Relaxed surfaces of IrRh3Mg8Cu12 (R-3m)

Miller indices refer to the conventional cell with roughly a = 9.7 Å, c = 12.9 Å. A slab's termination, or an adsorbate's site, needn't be the most stable one. Unless it was free, the lattice is the bulk crystal's, which may come from another functional.

A (02-21) slab (24 Cu, 2 Ir, 16 Mg and 6 Rh atoms), relaxed in RPBE:
48
Lattice="9.8703 0 0 -4.9352 9.2108 0 0 0 22.4688" pbc="T T F"
Cu 0.015 1.865 7.158
Cu -2.457 6.483 7.158
Mg 2.497 3.213 7.939
Mg 7.38 3.253 7.895
Mg 0.001 7.83 7.928
Mg 4.945 7.864 7.891
Cu 1.237 0.931 9.142
Cu 8.632 0.93 9.096
Cu 6.15 0.974 9.134
Cu -1.228 5.536 9.128
Cu 6.161 5.527 9.087
Cu 3.684 5.554 9.124
Cu 3.719 0.973 9.189
Rh 0.013 3.242 9.238
Cu 1.25 5.563 9.164
Rh -2.454 7.85 9.244
Ir 4.928 3.242 9.294
Rh 2.46 7.845 9.261
Mg 2.474 3.347 10.821
Mg 7.396 3.351 10.803
Mg -0.003 7.962 10.802
Mg 4.937 7.96 10.804
Cu 7.421 0.345 11.215
Cu -0.013 4.893 11.24
Cu 4.948 4.956 11.229
Cu 2.449 0.294 11.254
Mg 2.461 6.503 11.648
Mg -0.002 1.89 11.665
Mg 4.938 1.888 11.666
Mg -2.461 6.499 11.666
Rh 2.476 2.005 13.208
Rh 7.389 2 13.225
Ir 0.007 6.608 13.175
Rh 4.922 6.608 13.231
Cu 1.251 4.295 13.344
Cu 3.685 4.287 13.304
Cu 6.164 4.313 13.341
Cu -1.215 8.875 13.335
Cu 1.216 8.877 13.28
Cu 3.698 8.918 13.327
Cu -1.226 4.323 13.382
Cu -3.697 8.92 13.372
Mg 4.934 2.02 14.541
Mg 2.438 6.637 14.53
Mg -0.01 1.986 14.578
Mg -2.445 6.597 14.574
Cu 7.392 3.366 15.311
Cu 4.92 7.985 15.311

A (02-21) slab with C added as an adsorbate (1 C, 24 Cu, 2 Ir, 16 Mg and 6 Rh atoms), relaxed in RPBE with the first 30 atoms held:
49
Lattice="9.8703 0 0 -4.9352 9.2108 0 0 0 22.4688" pbc="T T F"
Cu 0.015 1.865 5.908
Cu -2.457 6.483 5.908
Mg 7.38 3.253 6.645
Mg 4.945 7.864 6.641
Mg 2.497 3.213 6.689
Mg 0.001 7.83 6.678
Cu 8.632 0.93 7.846
Cu 6.161 5.527 7.837
Cu 1.237 0.931 7.892
Cu 3.719 0.973 7.939
Cu 6.15 0.974 7.884
Cu -1.228 5.536 7.878
Cu 1.25 5.563 7.914
Cu 3.684 5.554 7.874
Rh 0.013 3.242 7.988
Ir 4.928 3.242 8.044
Rh -2.454 7.85 7.994
Rh 2.46 7.845 8.011
Mg 2.474 3.347 9.571
Mg 7.396 3.351 9.553
Mg -0.003 7.962 9.552
Mg 4.937 7.96 9.554
Cu 2.449 0.294 10.004
Cu 7.421 0.345 9.965
Cu -0.013 4.893 9.99
Cu 4.948 4.956 9.979
Mg -0.002 1.89 10.415
Mg 4.938 1.888 10.416
Mg -2.461 6.499 10.416
Mg 2.461 6.503 10.398
Rh 2.457 2.031 11.945
Rh 7.403 2.021 11.975
Ir 0.007 6.584 12.046
Rh 4.921 6.613 11.992
Cu -1.225 4.326 12.133
Cu 1.253 4.308 12.118
Cu 3.681 4.299 12.058
Cu 6.162 4.322 12.083
Cu -3.707 8.929 12.102
Cu 3.703 8.93 12.066
Cu 1.243 8.997 12.117
Cu -1.254 9.01 12.186
Mg 0.003 1.997 13.324
Mg 4.918 2.084 13.313
Mg 2.504 6.622 13.316
C 0.009 7.964 13.26
Mg -2.518 6.56 13.366
Cu 7.386 3.406 14.061
Cu 4.925 8.017 14.06

A (02-21) slab with C added as an adsorbate (1 C, 24 Cu, 2 Ir, 16 Mg and 6 Rh atoms), relaxed in RPBE with the first 30 atoms held:
49
Lattice="9.8703 0 0 -4.9352 9.2108 0 0 0 22.4688" pbc="T T F"
Cu 0.015 1.865 5.908
Cu -2.457 6.483 5.908
Mg 7.38 3.253 6.645
Mg 4.945 7.864 6.641
Mg 2.497 3.213 6.689
Mg 0.001 7.83 6.678
Cu 8.632 0.93 7.846
Cu 6.161 5.527 7.837
Cu 1.237 0.931 7.892
Cu 3.719 0.973 7.939
Cu 6.15 0.974 7.884
Cu -1.228 5.536 7.878
Cu 1.25 5.563 7.914
Cu 3.684 5.554 7.874
Rh 0.013 3.242 7.988
Ir 4.928 3.242 8.044
Rh -2.454 7.85 7.994
Rh 2.46 7.845 8.011
Mg 2.474 3.347 9.571
Mg 7.396 3.351 9.553
Mg -0.003 7.962 9.552
Mg 4.937 7.96 9.554
Cu 2.449 0.294 10.004
Cu 7.421 0.345 9.965
Cu -0.013 4.893 9.99
Cu 4.948 4.956 9.979
Mg -0.002 1.89 10.415
Mg 4.938 1.888 10.416
Mg -2.461 6.499 10.416
Mg 2.461 6.503 10.398
Rh 2.484 1.947 11.947
Rh 7.405 1.969 11.977
Cu 3.731 4.21 12.018
Ir -0.025 6.606 12.024
Rh 4.904 6.563 12.001
Cu 1.193 8.867 11.999
Cu 6.211 4.283 12.08
Cu 3.659 8.849 12.078
Cu -3.718 8.873 12.109
Cu -1.245 8.854 12.103
Cu 1.307 4.15 12.173
Cu -1.174 4.214 12.343
Mg -0.016 1.833 13.348
Mg 4.918 1.953 13.293
C 0.291 5.373 13.336
Mg 2.487 6.507 13.345
Mg -2.547 6.572 13.334
Cu 7.277 3.217 14.124
Cu 4.894 7.974 14.067

A (02-21) slab with C added as an adsorbate (1 C, 24 Cu, 2 Ir, 16 Mg and 6 Rh atoms), relaxed in RPBE with the first 30 atoms held:
49
Lattice="9.8703 0 0 -4.9352 9.2108 0 0 0 22.4688" pbc="T T F"
Cu 0.015 1.865 5.908
Cu -2.457 6.483 5.908
Mg 7.38 3.253 6.645
Mg 4.945 7.864 6.641
Mg 2.497 3.213 6.689
Mg 0.001 7.83 6.678
Cu 8.632 0.93 7.846
Cu 6.161 5.527 7.837
Cu 1.237 0.931 7.892
Cu 3.719 0.973 7.939
Cu 6.15 0.974 7.884
Cu -1.228 5.536 7.878
Cu 1.25 5.563 7.914
Cu 3.684 5.554 7.874
Rh 0.013 3.242 7.988
Ir 4.928 3.242 8.044
Rh -2.454 7.85 7.994
Rh 2.46 7.845 8.011
Mg 2.474 3.347 9.571
Mg 7.396 3.351 9.553
Mg -0.003 7.962 9.552
Mg 4.937 7.96 9.554
Cu 2.449 0.294 10.004
Cu 7.421 0.345 9.965
Cu -0.013 4.893 9.99
Cu 4.948 4.956 9.979
Mg -0.002 1.89 10.415
Mg 4.938 1.888 10.416
Mg -2.461 6.499 10.416
Mg 2.461 6.503 10.398
Cu -1.309 4.141 11.78
Rh 7.343 1.949 12.048
Rh 2.446 1.973 11.963
Cu 3.575 4.282 12.04
Rh 4.902 6.565 11.999
Cu -1.216 8.833 12.05
Cu 1.204 8.805 12.041
Cu 6.085 4.229 12.128
Ir -0.052 6.51 12.134
Cu -3.687 8.854 12.099
Cu 3.679 8.873 12.052
Cu 1.122 4.14 12.497
Mg 4.904 1.985 13.294
Mg 2.483 6.612 13.298
Mg -0.025 1.759 13.377
C -0.615 5.231 13.382
Mg -2.585 6.571 13.394
Cu -1.919 3.802 13.992
Cu 4.893 8.011 14.057

A (22-43) slab (48 Cu, 4 Ir, 32 Mg and 12 Rh atoms), relaxed in RPBE:
96
Lattice="10.4497 0 0 -4.6616 16.4481 0 0 0 22.9461" pbc="T T F"
Cu 3.835 2.617 7.281
Cu 9.022 2.608 7.258
Mg -3.438 15.118 8.141
Mg 1.782 15.122 8.135
Cu 3.869 0.385 8.164
Cu 9.101 0.4 8.182
Cu 7.781 4.472 8.225
Mg -1.189 6.998 8.18
Mg 4.044 6.982 8.177
Cu 2.588 4.481 8.251
Cu 1.534 8.882 8.32
Cu 6.769 8.886 8.319
Cu 0.318 12.486 8.348
Cu 5.539 12.48 8.349
Mg 1.237 1.899 8.425
Mg 6.459 1.911 8.408
Rh -0.087 4.455 8.404
Ir 5.141 4.456 8.443
Rh -2.384 12.545 8.472
Rh 2.841 12.552 8.475
Mg -1.09 10.127 8.679
Mg 4.126 10.122 8.677
Cu 1.413 6.425 9.206
Cu 6.645 6.43 9.194
Cu -0.846 14.506 9.196
Cu 4.381 14.505 9.217
Mg 4.012 2.632 10.118
Mg 9.241 2.63 10.101
Mg 1.667 10.876 10.308
Mg 6.89 10.876 10.299
Ir -4.614 16.417 10.268
Cu -2.026 16.43 10.257
Rh 0.611 16.427 10.256
Cu 3.206 16.442 10.271
Cu 1.465 4.203 10.429
Cu 6.705 4.205 10.437
Rh -2.32 8.265 10.367
Cu 0.269 8.275 10.361
Rh 2.902 8.255 10.363
Cu 5.493 8.278 10.355
Cu -0.891 12.37 10.514
Cu 4.338 12.359 10.514
Mg -1.112 5.547 10.731
Mg 4.102 5.545 10.743
Mg -3.452 13.777 10.738
Mg 1.776 13.769 10.741
Cu 1.448 1.893 11.346
Cu 6.681 1.897 11.354
Cu -0.885 10.113 11.6
Cu 4.332 10.109 11.592
Mg 1.676 6.459 12.215
Mg 6.911 6.461 12.204
Mg -0.647 14.677 12.208
Mg 4.576 14.685 12.205
Cu -3.207 16.084 12.432
Cu 2.014 16.095 12.433
Cu -0.902 7.803 12.517
Cu 4.308 7.801 12.509
Mg 4.122 1.13 12.647
Mg 9.346 1.13 12.638
Cu 0.294 3.731 12.585
Rh 2.883 3.741 12.579
Cu 5.519 3.728 12.591
Rh 8.111 3.75 12.583
Cu -2.072 12.024 12.69
Ir 0.516 12.037 12.678
Cu 3.146 12.012 12.675
Rh 5.74 12.027 12.69
Mg 1.772 9.376 12.845
Mg 7.001 9.374 12.828
Cu -0.85 5.581 13.74
Cu 1.97 13.949 13.729
Cu 4.368 5.576 13.752
Cu -3.252 13.948 13.75
Mg 1.653 1.879 14.267
Mg 6.886 1.884 14.269
Ir 5.872 7.549 14.503
Rh 0.65 7.551 14.542
Mg -0.674 10.107 14.521
Mg 4.554 10.095 14.539
Rh -1.714 15.909 14.474
Rh 3.51 15.902 14.471
Cu 4.244 3.12 14.627
Cu 9.479 3.124 14.626
Cu -4.416 15.968 14.598
Cu 0.812 15.973 14.598
Cu -2.024 7.525 14.695
Cu 3.232 7.534 14.721
Mg 1.752 5.008 14.766
Mg 6.969 5.024 14.769
Cu 1.912 11.606 14.764
Cu 7.143 11.621 14.782
Mg -0.661 13.336 14.805
Mg 4.57 13.332 14.811
Cu 1.991 9.398 15.688
Cu 7.178 9.389 15.665

A (22-43) slab with C added as an adsorbate (1 C, 48 Cu, 4 Ir, 32 Mg and 12 Rh atoms), relaxed in RPBE with the first 54 atoms held:
97
Lattice="10.4497 0 0 -4.6616 16.4481 0 0 0 22.9461" pbc="T T F"
Cu 3.835 2.617 6.031
Cu 9.022 2.608 6.008
Cu 3.869 0.385 6.914
Cu 9.101 0.4 6.932
Mg -1.189 6.998 6.93
Mg 4.044 6.982 6.927
Mg -3.438 15.118 6.891
Mg 1.782 15.122 6.885
Cu 2.588 4.481 7.001
Cu 7.781 4.472 6.975
Cu 1.534 8.882 7.07
Cu 6.769 8.886 7.069
Cu 0.318 12.486 7.098
Cu 5.539 12.48 7.099
Mg 1.237 1.899 7.175
Mg 6.459 1.911 7.158
Rh -0.087 4.455 7.154
Ir 5.141 4.456 7.193
Rh -2.384 12.545 7.222
Rh 2.841 12.552 7.225
Mg -1.09 10.127 7.429
Mg 4.126 10.122 7.427
Cu 6.645 6.43 7.944
Cu -0.846 14.506 7.946
Cu 1.413 6.425 7.956
Cu 4.381 14.505 7.967
Mg 4.012 2.632 8.868
Mg 9.241 2.63 8.851
Mg 6.89 10.876 9.049
Ir -4.614 16.417 9.018
Cu -2.026 16.43 9.007
Rh 0.611 16.427 9.006
Cu 3.206 16.442 9.021
Rh -2.32 8.265 9.117
Cu 0.269 8.275 9.111
Rh 2.902 8.255 9.113
Cu 5.493 8.278 9.105
Mg 1.667 10.876 9.058
Cu 1.465 4.203 9.179
Cu 6.705 4.205 9.187
Cu -0.891 12.37 9.264
Cu 4.338 12.359 9.264
Mg -1.112 5.547 9.481
Mg 4.102 5.545 9.493
Mg -3.452 13.777 9.488
Mg 1.776 13.769 9.491
Cu 1.448 1.893 10.096
Cu 6.681 1.897 10.104
Cu 4.332 10.109 10.342
Cu -0.885 10.113 10.35
Mg 1.676 6.459 10.965
Mg 6.911 6.461 10.954
Mg -0.647 14.677 10.958
Mg 4.576 14.685 10.955
Cu -3.225 16.072 11.195
Cu 2.014 16.087 11.192
Mg 4.111 1.132 11.282
Cu 0.305 3.741 11.335
Rh 2.898 3.773 11.327
Rh 8.111 3.751 11.34
Cu -0.901 7.805 11.269
Cu 4.307 7.783 11.264
Mg 9.359 1.135 11.389
Cu 5.515 3.734 11.359
Cu -2.076 12.028 11.443
Cu 3.134 12.019 11.425
Rh 5.725 12.014 11.436
Ir 0.512 12.051 11.437
Mg 1.768 9.379 11.595
Mg 7.006 9.374 11.579
Cu -0.838 5.589 12.491
Cu -3.274 13.927 12.512
Cu 1.96 13.967 12.512
Cu 4.381 5.532 12.576
Mg 1.64 1.9 13.025
Mg 6.9 1.9 13.008
Rh 3.537 15.906 13.212
Ir 5.876 7.545 13.257
Rh 0.659 7.559 13.291
Mg -0.676 10.115 13.278
Mg 4.555 10.089 13.299
Rh -1.685 15.996 13.261
Cu 4.234 2.856 13.382
Cu 9.503 3.142 13.38
Cu -2.015 7.532 13.45
Cu -4.381 15.939 13.383
Mg 1.753 5.009 13.518
Mg 7.008 5.051 13.521
Cu 3.238 7.524 13.478
Cu 1.909 11.618 13.524
Cu 7.137 11.62 13.538
Cu 0.907 16.066 13.457
Mg -0.686 13.344 13.578
Mg 4.56 13.323 13.568
C 4.131 0.951 13.716
Cu 2 9.403 14.43
Cu 7.177 9.388 14.416

A (22-43) slab with C added as an adsorbate (1 C, 48 Cu, 4 Ir, 32 Mg and 12 Rh atoms), relaxed in RPBE with the first 54 atoms held:
97
Lattice="10.4497 0 0 -4.6616 16.4481 0 0 0 22.9461" pbc="T T F"
Cu 3.835 2.617 6.031
Cu 9.022 2.608 6.008
Cu 3.869 0.385 6.914
Cu 9.101 0.4 6.932
Mg -1.189 6.998 6.93
Mg 4.044 6.982 6.927
Mg -3.438 15.118 6.891
Mg 1.782 15.122 6.885
Cu 2.588 4.481 7.001
Cu 7.781 4.472 6.975
Cu 1.534 8.882 7.07
Cu 6.769 8.886 7.069
Cu 0.318 12.486 7.098
Cu 5.539 12.48 7.099
Mg 1.237 1.899 7.175
Mg 6.459 1.911 7.158
Rh -0.087 4.455 7.154
Ir 5.141 4.456 7.193
Rh -2.384 12.545 7.222
Rh 2.841 12.552 7.225
Mg -1.09 10.127 7.429
Mg 4.126 10.122 7.427
Cu 6.645 6.43 7.944
Cu -0.846 14.506 7.946
Cu 1.413 6.425 7.956
Cu 4.381 14.505 7.967
Mg 4.012 2.632 8.868
Mg 9.241 2.63 8.851
Mg 6.89 10.876 9.049
Ir -4.614 16.417 9.018
Cu -2.026 16.43 9.007
Rh 0.611 16.427 9.006
Cu 3.206 16.442 9.021
Rh -2.32 8.265 9.117
Cu 0.269 8.275 9.111
Rh 2.902 8.255 9.113
Cu 5.493 8.278 9.105
Mg 1.667 10.876 9.058
Cu 1.465 4.203 9.179
Cu 6.705 4.205 9.187
Cu -0.891 12.37 9.264
Cu 4.338 12.359 9.264
Mg -1.112 5.547 9.481
Mg 4.102 5.545 9.493
Mg -3.452 13.777 9.488
Mg 1.776 13.769 9.491
Cu 1.448 1.893 10.096
Cu 6.681 1.897 10.104
Cu 4.332 10.109 10.342
Cu -0.885 10.113 10.35
Mg 1.676 6.459 10.965
Mg 6.911 6.461 10.954
Mg -0.647 14.677 10.958
Mg 4.576 14.685 10.955
Cu 4.267 7.799 11.25
Cu -3.204 16.089 11.183
Cu 2.016 16.096 11.183
Cu 0.292 3.721 11.329
Rh 2.882 3.733 11.325
Cu 5.515 3.72 11.344
Rh 8.11 3.754 11.34
Cu -0.937 7.816 11.296
Mg 4.117 1.125 11.392
Mg 9.344 1.129 11.39
Cu -2.074 12.035 11.425
Ir 0.516 12.043 11.424
Cu 3.148 12.014 11.423
Rh 5.743 12.038 11.444
Mg 1.772 9.397 11.599
Mg 7.005 9.388 11.618
Cu 4.349 5.547 12.513
Cu -0.818 5.588 12.467
Cu 1.975 13.949 12.474
Cu -3.25 13.951 12.49
Mg 1.65 1.881 13.022
Mg 6.889 1.882 13.023
Rh -1.714 15.908 13.229
Rh 3.514 15.897 13.223
Rh 0.696 7.565 13.274
Mg -0.659 10.149 13.314
Mg 4.557 10.097 13.304
Cu 0.814 15.972 13.349
Cu 4.24 3.09 13.377
Cu 9.48 3.152 13.386
Ir 5.801 7.48 13.352
Cu -4.412 15.963 13.351
Mg 1.748 5.013 13.525
Mg 6.994 4.999 13.547
Cu 3.235 7.529 13.515
Cu -3.266 11.628 13.543
Cu 1.918 11.62 13.519
Cu -1.81 7.507 13.638
Mg -0.654 13.343 13.557
Mg 4.575 13.323 13.565
Cu 1.989 9.413 14.452
Cu 7.319 9.45 14.516
C 7.037 7.525 14.684

A (0001) slab (24 Cu, 2 Ir, 16 Mg and 6 Rh atoms), relaxed in RPBE with the first 24 atoms held:
48
Lattice="9.8703 0 0 -4.9352 8.548 0 0 0 21.4316" pbc="T T F"
Cu 2.461 0.021 6.033
Cu 7.409 0.021 6.033
Cu 1.249 2.121 6.033
Cu 8.622 2.121 6.033
Cu 0 4.298 6.043
Cu -1.213 6.399 6.043
Cu 1.213 6.399 6.043
Cu 3.723 6.406 6.033
Cu 6.148 6.406 6.033
Cu 3.674 2.121 6.053
Cu 6.197 2.121 6.053
Cu 4.935 4.306 6.053
Mg 0 0 7.607
Mg 4.935 0.006 7.604
Mg 2.473 4.271 7.604
Mg 7.397 4.271 7.604
Rh 0 2.849 8.118
Ir 4.935 2.849 8.118
Rh -2.468 7.123 8.118
Rh 2.468 7.123 8.118
Mg 2.473 1.428 8.632
Mg 7.397 1.428 8.632
Mg 0 5.699 8.629
Mg 4.935 5.692 8.632
Cu 0 1.429 10.271
Cu 4.935 1.42 10.286
Cu -1.232 3.565 10.294
Cu 1.232 3.565 10.294
Cu 3.697 3.564 10.286
Cu 6.173 3.564 10.286
Cu -2.463 5.699 10.294
Cu 2.463 5.699 10.294
Cu -3.698 7.834 10.271
Cu -1.232 7.832 10.294
Cu 1.232 7.832 10.294
Cu 3.698 7.834 10.271
Mg 2.463 1.422 11.944
Mg 7.408 1.422 11.944
Mg 0 5.699 11.949
Mg 4.935 5.704 11.944
Ir 0 0 12.393
Rh 4.935 0.002 12.445
Rh 2.469 4.273 12.445
Rh 7.401 4.273 12.445
Mg 4.935 2.849 12.835
Mg 0 2.814 12.858
Mg -2.498 7.141 12.858
Mg 2.498 7.141 12.858

A (0001) slab (24 Cu, 2 Ir, 16 Mg and 6 Rh atoms), relaxed in RPBE with the first 24 atoms held:
48
Lattice="9.8703 0 0 -4.9352 8.548 0 0 0 21.4316" pbc="T T F"
Mg 0 2.818 6.051
Mg 4.935 2.849 6.082
Mg -2.495 7.139 6.051
Mg 2.495 7.139 6.051
Ir 0 0 6.499
Rh 4.935 0.004 6.473
Rh 2.471 4.272 6.473
Rh 7.399 4.272 6.473
Mg 2.464 1.423 6.971
Mg 7.406 1.423 6.971
Mg 0 5.699 6.975
Mg 4.935 5.703 6.971
Cu 0 1.427 8.616
Cu 4.935 1.422 8.632
Cu -1.232 3.565 8.624
Cu 1.232 3.565 8.624
Cu 3.699 3.563 8.632
Cu 6.171 3.563 8.632
Cu -2.464 5.699 8.624
Cu 2.464 5.699 8.624
Cu -3.699 7.834 8.616
Cu -1.232 7.832 8.624
Cu 1.232 7.832 8.624
Cu 3.699 7.834 8.616
Mg 2.469 1.426 10.268
Mg 7.401 1.426 10.268
Mg 0 5.699 10.262
Mg 4.935 5.697 10.268
Rh 0 2.841 10.787
Ir 4.935 2.849 10.786
Rh -2.475 7.127 10.787
Rh 2.475 7.127 10.787
Mg 0 0 11.369
Mg 4.935 0.007 11.36
Mg 2.473 4.271 11.36
Mg 7.397 4.271 11.36
Cu 2.462 0.021 12.88
Cu 7.408 0.021 12.88
Cu 1.249 2.122 12.88
Cu 3.674 2.121 12.856
Cu 6.196 2.121 12.856
Cu 8.621 2.122 12.88
Cu 0 4.298 12.861
Cu 4.935 4.306 12.856
Cu -1.213 6.399 12.861
Cu 1.213 6.399 12.861
Cu 3.722 6.405 12.88
Cu 6.148 6.405 12.88

A (0001) slab with C added as an adsorbate (1 C, 24 Cu, 2 Ir, 16 Mg and 6 Rh atoms), relaxed in RPBE with the first 24 atoms held:
49
Lattice="9.8703 0 0 -4.9352 8.548 0 0 0 21.4316" pbc="T T F"
Cu 2.461 0.021 6.033
Cu 7.409 0.021 6.033
Cu 1.249 2.121 6.033
Cu 8.622 2.121 6.033
Cu 0 4.298 6.043
Cu -1.213 6.399 6.043
Cu 1.213 6.399 6.043
Cu 3.723 6.406 6.033
Cu 6.148 6.406 6.033
Cu 3.674 2.121 6.053
Cu 6.197 2.121 6.053
Cu 4.935 4.306 6.053
Mg 0 0 7.607
Mg 4.935 0.006 7.604
Mg 2.473 4.271 7.604
Mg 7.397 4.271 7.604
Rh 0 2.849 8.118
Ir 4.935 2.849 8.118
Rh -2.468 7.123 8.118
Rh 2.468 7.123 8.118
Mg 2.473 1.428 8.632
Mg 7.397 1.428 8.632
Mg 0 5.699 8.629
Mg 4.935 5.692 8.632
Cu 0 1.439 10.211
Cu 4.935 1.394 10.289
Cu 3.698 3.54 10.293
Cu 6.173 3.54 10.293
Cu -1.228 3.562 10.302
Cu 1.228 3.562 10.302
Cu -2.484 5.689 10.31
Cu 2.484 5.689 10.31
Cu -3.699 7.847 10.274
Cu -1.234 7.803 10.313
Cu 1.234 7.803 10.313
Cu 3.699 7.847 10.274
Mg 2.472 1.399 11.931
Mg 7.398 1.399 11.931
Mg 4.935 5.574 11.974
Mg 0 5.687 11.985
Ir 0 0.012 12.45
Rh 2.458 4.226 12.448
Rh 7.412 4.226 12.448
Rh 0 8.51 12.456
Mg 0 2.819 12.902
Mg 4.935 2.77 12.869
Mg -2.518 7.065 12.941
Mg 2.518 7.065 12.941
C 4.935 7.245 13.656

A (0001) slab with C added as an adsorbate (1 C, 24 Cu, 2 Ir, 16 Mg and 6 Rh atoms), relaxed in RPBE with the first 24 atoms held:
49
Lattice="9.8703 0 0 -4.9352 8.548 0 0 0 21.4316" pbc="T T F"
Cu 2.461 0.021 6.033
Cu 7.409 0.021 6.033
Cu 1.249 2.121 6.033
Cu 8.622 2.121 6.033
Cu 0 4.298 6.043
Cu -1.213 6.399 6.043
Cu 1.213 6.399 6.043
Cu 3.723 6.406 6.033
Cu 6.148 6.406 6.033
Cu 3.674 2.121 6.053
Cu 6.197 2.121 6.053
Cu 4.935 4.306 6.053
Mg 0 0 7.607
Mg 4.935 0.006 7.604
Mg 2.473 4.271 7.604
Mg 7.397 4.271 7.604
Rh 0 2.849 8.118
Ir 4.935 2.849 8.118
Rh -2.468 7.123 8.118
Rh 2.468 7.123 8.118
Mg 2.473 1.428 8.632
Mg 7.397 1.428 8.632
Mg 0 5.699 8.629
Mg 4.935 5.692 8.632
Cu 0 1.428 10.284
Cu 4.935 1.42 10.285
Cu -1.229 3.566 10.294
Cu 1.229 3.566 10.294
Cu 3.698 3.564 10.285
Cu 6.173 3.564 10.285
Cu -2.461 5.7 10.294
Cu 2.461 5.7 10.294
Cu -3.699 7.834 10.284
Cu -1.232 7.829 10.294
Cu 1.232 7.829 10.294
Cu 3.699 7.834 10.284
Mg 2.483 1.433 11.917
Mg 7.388 1.433 11.917
Mg 4.935 5.681 11.917
Mg 0 5.699 11.967
Rh 4.935 0 12.442
Rh -2.468 4.274 12.442
Rh 2.468 4.274 12.442
Ir 0 0 12.582
Mg 0 2.834 12.875
Mg 4.935 2.849 12.856
Mg -2.48 7.131 12.875
Mg 2.48 7.131 12.875
C 0 0 14.328
